Relaxed surfaces of NdCo4B4 (P42/n)

Miller indices refer to the conventional cell with roughly a = 7.0 Å, c = 3.8 Å. A slab's termination, or an adsorbate's site, needn't be the most stable one. Unless it was free, the lattice is the bulk crystal's, which may come from another functional.

A (100) slab with C added as an adsorbate (32 B, 1 C, 32 Co and 8 Nd atoms), relaxed in RPBE with the first 55 atoms held:
73
Lattice="7.6325 0 0 -3.8163 7.1106 0 0 0 29.7413" pbc="T T F"
Nd 5.086 1.764 6.674
Co -1.425 6.17 7.607
Co 2.391 6.194 7.581
B 2.428 4.028 7.704
B -1.397 4.079 7.734
Co 0.523 4.501 7.713
Co 4.313 4.524 7.694
B -3.321 6.556 7.847
B 0.499 6.485 7.911
B 7.058 0.646 8.516
B 3.251 0.605 8.582
B 1.368 3.067 8.769
B 5.167 3.236 8.919
Co -0.564 2.594 9.041
Co 3.29 2.575 9.053
Co 1.339 0.852 9.152
Co 5.161 0.799 9.263
Nd 2.855 5.335 10.097
Nd -0.939 5.354 10.121
Co 1.377 2.753 10.874
Co 5.194 2.783 10.893
Co 3.284 0.969 11.073
Co 7.084 0.962 11.069
B 5.176 0.341 11.236
B 1.356 0.392 11.169
B -0.537 2.938 11.479
B 3.273 2.944 11.479
B 0.57 4.169 12.179
B 4.388 4.178 12.178
B -1.355 6.827 12.461
B 2.477 6.801 12.479
Co -3.253 6.154 12.602
Co 0.551 6.155 12.619
Co -1.348 4.294 12.822
Co 2.465 4.311 12.806
Nd 0.91 1.777 13.613
Nd 4.727 1.779 13.628
Co -1.348 6.372 14.419
Co 2.465 6.355 14.436
Co 0.551 4.511 14.622
Co 4.38 4.512 14.64
B -1.355 3.839 14.78
B 2.477 3.865 14.763
B -3.244 6.488 15.063
B 0.57 6.497 15.063
B 3.279 0.617 15.762
B 7.089 0.611 15.762
B 1.36 3.214 16.005
B 5.173 3.164 16.072
Co -0.532 2.586 16.168
Co 3.268 2.593 16.172
Co 1.378 0.772 16.348
Co 5.193 0.802 16.367
Nd -0.939 5.312 17.12
Nd 2.855 5.331 17.144
Co 1.373 2.767 17.98
Co 5.149 2.709 18.074
Co 3.227 0.902 18.239
Co -0.502 1.031 18.162
B 1.324 0.249 18.325
B 5.159 0.504 18.38
B -0.549 2.967 18.597
B 3.255 2.838 18.733
B 0.531 4.172 19.234
B 4.339 4.047 19.366
B -1.382 6.55 19.523
B 6.291 0.023 19.591
Co -1.401 4.504 19.603
Co 4.27 6.071 19.652
Co 0.646 6.162 19.658
Co 2.379 4.306 19.843
C 2.442 5.975 20.523
Nd 1.202 1.763 20.573

A (100) slab with C added as an adsorbate (32 B, 1 C, 32 Co and 8 Nd atoms), relaxed in RPBE with the first 55 atoms held:
73
Lattice="7.6325 0 0 -3.8163 7.1106 0 0 0 29.7413" pbc="T T F"
Nd 5.086 1.764 6.674
Co -1.425 6.17 7.607
Co 2.391 6.194 7.581
B 2.428 4.028 7.704
B -1.397 4.079 7.734
Co 0.523 4.501 7.713
Co 4.313 4.524 7.694
B -3.321 6.556 7.847
B 0.499 6.485 7.911
B 7.058 0.646 8.516
B 3.251 0.605 8.582
B 1.368 3.067 8.769
B 5.167 3.236 8.919
Co -0.564 2.594 9.041
Co 3.29 2.575 9.053
Co 1.339 0.852 9.152
Co 5.161 0.799 9.263
Nd 2.855 5.335 10.097
Nd -0.939 5.354 10.121
Co 1.377 2.753 10.874
Co 5.194 2.783 10.893
Co 3.284 0.969 11.073
Co 7.084 0.962 11.069
B 5.176 0.341 11.236
B 1.356 0.392 11.169
B -0.537 2.938 11.479
B 3.273 2.944 11.479
B 0.57 4.169 12.179
B 4.388 4.178 12.178
B -1.355 6.827 12.461
B 2.477 6.801 12.479
Co -3.253 6.154 12.602
Co 0.551 6.155 12.619
Co -1.348 4.294 12.822
Co 2.465 4.311 12.806
Nd 0.91 1.777 13.613
Nd 4.727 1.779 13.628
Co -1.348 6.372 14.419
Co 2.465 6.355 14.436
Co 0.551 4.511 14.622
Co 4.38 4.512 14.64
B -1.355 3.839 14.78
B 2.477 3.865 14.763
B -3.244 6.488 15.063
B 0.57 6.497 15.063
B 3.279 0.617 15.762
B 7.089 0.611 15.762
B 1.36 3.214 16.005
B 5.173 3.164 16.072
Co -0.532 2.586 16.168
Co 3.268 2.593 16.172
Co 1.378 0.772 16.348
Co 5.193 0.802 16.367
Nd -0.939 5.312 17.12
Nd 2.855 5.331 17.144
Co 1.395 2.739 17.949
Co 5.166 2.741 18.123
Co 7.118 0.951 18.201
B 1.381 0.352 18.322
Co 3.282 0.992 18.267
B 5.196 0.534 18.502
B -0.544 2.942 18.488
B 3.27 2.914 18.876
B 0.62 4.181 19.034
B 4.382 4.127 19.436
Co -3.252 6.114 19.532
B -1.371 6.665 19.488
B 2.495 6.701 19.525
Co 0.547 6.182 19.66
Co -1.238 4.454 19.78
Co 2.415 4.537 19.835
Nd 1.008 1.914 20.61
C 0.57 4.508 20.6

A (100) slab (32 B, 32 Co and 8 Nd atoms), relaxed in RPBE with the first 55 atoms held:
72
Lattice="7.6325 0 0 -3.8163 7.1106 0 0 0 29.7413" pbc="T T F"
Nd 5.086 1.764 6.674
Co -1.425 6.17 7.607
Co 2.391 6.194 7.581
B 2.428 4.028 7.704
B -1.397 4.079 7.734
Co 0.523 4.501 7.713
Co 4.313 4.524 7.694
B -3.321 6.556 7.847
B 0.499 6.485 7.911
B 7.058 0.646 8.516
B 3.251 0.605 8.582
B 1.368 3.067 8.769
B 5.167 3.236 8.919
Co -0.564 2.594 9.041
Co 3.29 2.575 9.053
Co 1.339 0.852 9.152
Co 5.161 0.799 9.263
Nd 2.855 5.335 10.097
Nd -0.939 5.354 10.121
Co 1.377 2.753 10.874
Co 5.194 2.783 10.893
Co 3.284 0.969 11.073
Co 7.084 0.962 11.069
B 5.176 0.341 11.236
B 1.356 0.392 11.169
B -0.537 2.938 11.479
B 3.273 2.944 11.479
B 0.57 4.169 12.179
B 4.388 4.178 12.178
B -1.355 6.827 12.461
B 2.477 6.801 12.479
Co -3.253 6.154 12.602
Co 0.551 6.155 12.619
Co -1.348 4.294 12.822
Co 2.465 4.311 12.806
Nd 0.91 1.777 13.613
Nd 4.727 1.779 13.628
Co -1.348 6.372 14.419
Co 2.465 6.355 14.436
Co 0.551 4.511 14.622
Co 4.38 4.512 14.64
B -1.355 3.839 14.78
B 2.477 3.865 14.763
B -3.244 6.488 15.063
B 0.57 6.497 15.063
B 3.279 0.617 15.762
B 7.089 0.611 15.762
B 1.36 3.214 16.005
B 5.173 3.164 16.072
Co -0.532 2.586 16.168
Co 3.268 2.593 16.172
Co 1.378 0.772 16.348
Co 5.193 0.802 16.367
Nd -0.939 5.312 17.12
Nd 2.855 5.331 17.144
Co 1.346 2.756 17.98
Co 5.156 2.705 18.09
Co -0.526 0.981 18.192
Co 3.254 0.962 18.202
B 1.352 0.322 18.322
B 5.185 0.487 18.471
B 3.244 2.91 18.726
B -0.564 2.951 18.662
B 0.499 4.183 19.33
B 4.313 4.113 19.394
Co 4.315 6.144 19.549
Co 0.525 6.167 19.533
B -1.396 6.589 19.506
B 2.43 6.641 19.536
Co -1.423 4.498 19.635
Co 2.392 4.474 19.662
Nd 1.273 1.797 20.569
